Relaxed point defects in MgZnS2 (P-4m2)

Each is one defect in a periodic cell, named by the atoms that it adds and removes. Nearby atoms may have rearranged, and its site needn't be the most stable one. Unless it was free, the lattice is the bulk crystal's, which may come from another functional.

One interstitial Cu atom (CuMg12S24Zn12, charge +2, atomic moments summing to 0.8 μB), relaxed in HSE06:
49
Lattice="-3.8998 -7.7996 -5.548 3.8998 -7.7996 5.548 -7.7996 3.8998 5.548" pbc="T T T"
Cu -3.887 -7.801 -2.779
Zn -5.962 -5.749 -2.781
S -1.964 -11.725 -1.434
S -5.795 -7.809 -1.44
S -1.99 -7.787 -1.439
S -5.841 -3.885 -1.446
S -1.958 -3.865 -1.428
Mg -7.785 -3.895 0.004
Mg -3.914 -3.9 0.01
Mg 0.032 -7.784 0.064
Mg -3.895 -7.795 0.184
S -0.019 -9.788 1.432
S -7.759 -5.847 1.447
S -0.022 -5.796 1.448
S -7.759 -1.943 1.433
S -3.932 -1.942 1.433
S 0.019 -13.733 1.468
S -3.896 -9.788 1.471
S -3.91 -5.808 1.481
S -0.018 -1.872 1.461
Zn -5.846 -9.771 2.772
Zn -1.954 -9.731 2.777
Zn -9.641 -5.948 2.767
Zn -5.836 -5.852 2.827
Zn -1.963 -5.852 2.784
Zn -2.082 -2.062 2.775
Zn -5.844 -1.97 2.806
Zn -9.61 -1.831 2.775
S 1.9 -7.794 4.035
S -5.796 -11.721 4.078
S -5.835 -7.829 4.094
S -1.954 -7.797 4.088
S -5.878 -3.901 4.133
S -1.966 -3.915 4.118
S -5.812 0.009 4.091
Mg -7.779 -7.772 5.48
Mg -3.885 -7.783 5.536
Mg -0.015 -7.81 5.515
Mg -7.773 -0.025 5.478
Mg -3.918 -3.916 5.566
Mg -0.021 -3.899 5.552
Mg -3.923 -0.017 5.592
S -3.898 -5.861 7
S -0.007 -5.87 6.958
S -3.886 -1.961 6.992
Zn -5.851 -5.85 8.278
Zn -1.945 -5.861 8.298
Zn -5.846 -1.945 8.277
Mg -3.907 -3.899 10.868

One interstitial Cu atom (CuMg12S24Zn12, atomic moments summing to 0.5 μB), relaxed in HSE06:
49
Lattice="-3.8998 -7.7996 -5.548 3.8998 -7.7996 5.548 -7.7996 3.8998 5.548" pbc="T T T"
Zn -5.941 -5.85 -2.727
S -1.954 -7.791 -1.461
S -1.944 -3.909 -1.456
S -1.97 -11.694 -1.449
S -5.86 -7.809 -1.42
S -5.853 -3.879 -1.447
Mg -0.041 -11.662 -0.001
Mg -7.791 -7.805 0.038
Mg -3.896 -7.804 -0.002
Mg -0.007 -7.785 -0.007
Mg -7.776 -3.914 0.011
Mg -3.89 -3.891 -0.019
Mg -0.04 -0.03 -0.004
S -0.02 -9.73 1.444
S -3.878 -5.838 1.414
S 0 -5.845 1.446
S -3.858 -1.95 1.438
S 0.008 -1.961 1.441
S -0.075 -13.645 1.464
S -3.912 -9.751 1.452
S -7.798 -5.842 1.456
S -7.719 -1.941 1.472
Zn -5.824 -5.772 2.733
Zn -5.844 -9.769 2.793
Zn 1.936 -9.766 2.757
Zn -1.967 -9.731 2.77
Zn -9.749 -5.845 2.769
Zn -1.95 -5.833 2.764
Zn 1.949 -5.843 2.772
Zn -5.75 -1.966 2.828
Zn -9.745 -1.948 2.764
Zn -1.932 -1.939 2.773
S -5.851 -11.779 4.098
S -1.943 -7.785 4.093
S 1.941 -7.81 4.07
S -5.856 -7.741 4.085
S -5.83 -3.903 4.138
S -1.955 -3.893 4.096
S -5.827 -0.023 4.133
Mg -3.872 -7.778 5.541
Mg 0.009 -7.809 5.531
Mg -0.014 -3.897 5.548
Mg -7.796 -0.008 5.54
Cu -5.866 -9.743 5.558
Mg -3.879 -3.906 5.57
S -3.913 -5.862 6.996
S -0.018 -5.862 6.967
S -3.888 -1.959 7.018
Zn -1.952 -5.943 8.294

One interstitial Cu atom (CuMg12S24Zn12, charge -1), relaxed in HSE06:
49
Lattice="-3.8998 -7.7996 -5.548 3.8998 -7.7996 5.548 -7.7996 3.8998 5.548" pbc="T T T"
Zn -6.107 -5.848 -2.71
S -1.967 -11.696 -1.474
S -1.921 -7.729 -1.54
S -1.966 -3.989 -1.532
S -5.853 -7.826 -1.403
S -5.959 -3.895 -1.393
Mg -3.84 -7.785 -0.058
Mg -3.905 -3.93 -0.071
Mg -0.069 -11.695 0.049
Mg -0.039 -3.952 -0.047
Mg -0.1 -0.017 0.048
Mg -7.736 -7.777 0.113
Mg -7.879 -3.722 0.157
S -0.405 -13.653 1.434
S -3.902 -9.752 1.411
S -0.064 -9.724 1.442
S -3.872 -5.854 1.421
S -0.014 -5.875 1.442
S -3.648 -2.002 1.421
S 0.08 -2 1.418
S -7.77 -5.786 1.461
S -7.207 -1.941 1.654
Zn -9.578 -1.94 2.389
Zn -5.841 -9.786 2.743
Zn -5.819 -5.791 2.734
Zn -1.992 -9.764 2.807
Zn 1.886 -9.8 2.777
Zn -1.954 -5.882 2.793
Zn 1.934 -5.872 2.782
Zn -9.711 -5.823 2.78
Zn -1.793 -1.972 2.804
Zn -5.408 -1.976 2.966
S -5.896 -7.779 4.047
S -5.919 -11.762 4.077
S -2.022 -7.818 4.129
S 1.885 -7.837 4.081
S -1.914 -3.931 4.125
S -5.735 -3.964 4.205
S -5.766 -0.008 4.239
Cu -5.963 -9.75 5.531
Mg -7.799 -3.896 5.492
Mg -0.051 -7.845 5.56
Mg -3.816 -3.991 5.635
Mg 0.026 -3.949 5.573
Mg -3.962 -7.992 5.665
S -3.98 -5.96 7.009
S -0.188 -5.897 6.997
S -3.906 -1.99 7.009
Zn -2.083 -5.974 8.346

One interstitial Cu atom (CuMg12S24Zn12, charge +3, atomic moments summing to 1.5 μB), relaxed in HSE06:
49
Lattice="-3.8998 -7.7996 -5.548 3.8998 -7.7996 5.548 -7.7996 3.8998 5.548" pbc="T T T"
Cu -3.847 -7.828 -2.807
Zn -5.946 -5.767 -2.797
S -1.944 -11.746 -1.481
S -5.779 -7.827 -1.461
S -5.823 -3.902 -1.466
S -1.943 -3.877 -1.464
S -1.961 -7.812 -1.449
Mg -7.758 -3.904 -0.03
Mg -3.888 -3.93 -0.029
Mg -3.877 -7.814 0.144
Mg 0.036 -7.809 0.058
S 0.029 -13.77 1.446
S -3.873 -9.813 1.448
S 0.002 -9.816 1.407
S -7.74 -5.862 1.422
S 0.003 -5.808 1.406
S -7.751 -1.952 1.423
S -3.909 -1.964 1.409
S 0.011 -1.883 1.428
S -3.885 -5.829 1.471
Zn -5.814 -9.779 2.711
Zn -1.925 -9.756 2.747
Zn -9.623 -5.962 2.745
Zn -1.924 -5.861 2.747
Zn -2.056 -2.076 2.745
Zn -5.818 -1.981 2.747
Zn -5.81 -5.868 2.769
Zn -9.61 -1.852 2.766
S -5.786 -11.731 4.043
S -1.931 -7.811 4.048
S 1.908 -7.815 4.003
S -5.828 -7.846 4.078
S -5.864 -3.915 4.1
S -1.943 -3.929 4.095
S -5.798 -0.001 4.071
Mg -7.795 -7.79 5.467
Mg -3.848 -7.806 5.492
Mg 0.003 -7.83 5.479
Mg -3.892 -3.924 5.515
Mg 0.01 -3.92 5.503
Mg -7.778 -0.036 5.459
Mg -3.878 -0.029 5.544
S 0.011 -5.887 6.942
S -3.884 -5.872 6.981
S -3.873 -1.973 6.986
Zn -1.921 -5.877 8.239
Zn -5.854 -5.866 8.263
Zn -5.855 -1.966 8.263
Mg -3.915 -3.919 10.842

One interstitial Cu atom (CuMg12S24Zn12, charge -3), relaxed in HSE06:
49
Lattice="-3.8998 -7.7996 -5.548 3.8998 -7.7996 5.548 -7.7996 3.8998 5.548" pbc="T T T"
Cu -2.489 -8.501 -3.243
Zn -2.057 -5.854 -2.818
Zn -5.892 -5.773 -2.818
S -5.958 -7.885 -1.721
S -1.946 -11.749 -1.59
S -6.012 -3.874 -1.453
S -2.052 -3.848 -1.487
S -2.415 -7.407 -1.141
Mg -3.801 -11.564 -0.098
Mg -4.036 -3.949 -0.042
Mg -0.108 -3.932 -0.029
Mg -4.443 -7.452 0.203
Mg -8.257 -4.245 0.553
S -6.774 -6.19 0.919
S -0.075 -13.527 1.317
S 0.069 -5.959 1.296
S -0.246 -1.977 1.318
S -4.055 -1.921 1.323
S -0.02 -9.712 1.444
S -3.894 -9.622 1.363
S -7.809 -1.976 1.507
S -3.802 -5.635 1.703
Zn -2.108 -2.056 2.61
Zn -1.771 -5.82 2.709
Zn -5.74 -9.797 2.775
Zn -1.967 -9.768 2.768
Zn 1.919 -9.735 2.756
Zn -5.873 -1.874 2.772
Zn -8.392 -5.778 3.019
Zn -5.864 -5.796 3.096
S -5.816 -11.725 4.067
S -1.876 -7.775 4.069
S 1.992 -7.79 4.056
S -1.888 -3.882 4.099
S -5.926 0.077 4.09
S -5.678 -7.925 4.175
S -5.742 -3.677 4.222
Mg -7.97 -4.086 5.234
Mg -7.785 -7.614 5.347
Mg -3.908 -0.193 5.376
Mg -7.75 -11.684 5.534
Mg 0.058 -7.747 5.503
Mg -3.757 -7.887 5.587
Mg -3.796 -3.9 5.573
S -0.036 -5.76 6.889
S -3.905 -5.879 6.96
S -3.822 -1.983 7.016
Zn -1.942 -5.809 8.27
Zn -5.858 -1.975 8.252

One interstitial Cu atom (CuMg12S24Zn12, charge -2, atomic moments summing to 0.4 μB), relaxed in HSE06:
49
Lattice="-3.8998 -7.7996 -5.548 3.8998 -7.7996 5.548 -7.7996 3.8998 5.548" pbc="T T T"
Cu -2.496 -8.54 -3.115
Zn -5.922 -5.776 -2.806
Zn -2.069 -5.733 -2.779
S -5.957 -7.881 -1.719
S -1.936 -11.764 -1.566
S -2.034 -3.779 -1.47
S -6.025 -3.868 -1.431
S -2.41 -7.341 -1.168
Mg -0.219 -7.95 -0.298
Mg -3.816 -11.569 -0.093
Mg -4.02 -3.924 -0.054
Mg -0.073 -3.916 -0.03
Mg -4.426 -7.487 0.173
Mg -8.062 -4.194 0.402
S -6.804 -6.22 0.966
S 0.073 -5.947 1.292
S -4.033 -1.933 1.347
S -0.149 -1.94 1.31
S -0.079 -13.548 1.362
S -0.052 -9.71 1.424
S -3.921 -9.626 1.378
S -7.853 -1.993 1.511
S -3.732 -5.658 1.631
Zn -2.043 -2.035 2.593
Zn 1.901 -9.694 2.728
Zn -1.74 -5.828 2.735
Zn -5.769 -9.788 2.792
Zn -1.993 -9.75 2.769
Zn -5.884 -1.923 2.767
Zn -8.364 -5.855 2.981
Zn -5.654 -5.801 2.995
S -5.833 -11.722 4.118
S -1.912 -7.779 4.084
S 1.939 -7.776 4.055
S -1.891 -3.874 4.077
S -5.913 0.038 4.075
S -5.744 -7.867 4.165
S -5.795 -3.778 4.185
Mg -7.824 -7.689 5.428
Mg -3.903 -0.229 5.37
Mg 0.019 -7.747 5.525
Mg -3.815 -3.925 5.544
Mg -3.809 -7.883 5.589
S -0.054 -5.753 6.908
S -3.912 -5.879 6.969
S -3.833 -2.015 7.007
Zn -1.954 -5.811 8.291
Zn -5.857 -1.971 8.25
Mg -3.92 -3.856 11.059
